Relaxed point defects in Zr5Ge4 (P1)

Each is one defect in a periodic cell, named by the atoms that it adds and removes. Nearby atoms may have rearranged, and its site needn't be the most stable one. Unless it was free, the lattice is the bulk crystal's, which may come from another functional.

One interstitial He atom (Ge24HeZr30, net moment 0.3 μB), relaxed in r2SCAN with the lattice free:
55
Lattice="7.0849 -0.086 7.1907 7.092 -0.1091 -7.1974 -9.514 10.7027 0.0213" pbc="T T T"
Ge 4.931 3.272 -6.209
Zr 7.026 1.194 -5.917
Zr 0.028 8.849 -5.909
Zr 3.575 5.237 -4.828
Ge 1.471 7.114 -4.442
Ge -1.044 10.087 -3.848
Zr 5.866 3.262 -3.598
He -1.195 7.101 -3.581
Ge 5.721 0.435 -3.362
Ge 3.215 3.368 -2.711
Ge 3.281 7.17 -2.629
Ge -3.835 7.267 -2.624
Zr 1.113 5.266 -2.36
Zr 8.166 1.539 -2.347
Zr 1.07 1.65 -2.342
Zr 1.133 9.212 -2.308
Zr -5.964 9.31 -2.311
Zr 4.659 5.21 -1.264
Zr -2.387 9.277 -1.254
Zr 4.63 1.576 -1.222
Zr -2.447 5.304 -1.233
Ge -0.301 7.214 -0.983
Ge 6.759 3.33 -0.87
Ge -0.331 3.439 -0.857
Ge 9.279 0.413 -0.212
Ge 2.184 0.518 -0.211
Zr 9.413 3.321 0.011
Zr 2.325 3.422 0.014
Zr 2.337 7.054 0.012
Zr -4.754 7.153 0.014
Ge 2.469 9.936 0.266
Ge -4.611 10.032 0.281
Ge 5.007 7.067 0.817
Ge -2.086 7.168 0.831
Ge 4.931 3.291 0.98
Zr 7.103 5.2 1.218
Zr 7.029 1.21 1.281
Zr -0.003 5.301 1.25
Zr 0.015 8.858 1.307
Zr 10.583 1.162 2.326
Zr 3.495 1.263 2.323
Zr 3.543 5.242 2.35
Zr 3.681 8.804 2.388
Zr -3.383 8.899 2.406
Ge 1.378 3.339 2.623
Ge 8.473 3.252 2.621
Ge 1.442 7.127 2.759
Ge -1.049 10.11 3.356
Zr 5.863 3.288 3.596
Ge 5.717 0.454 3.827
Ge 3.206 3.386 4.48
Zr 1.082 5.276 4.82
Zr -2.384 9.291 5.928
Zr 4.627 1.596 5.966
Ge -0.314 7.229 6.179
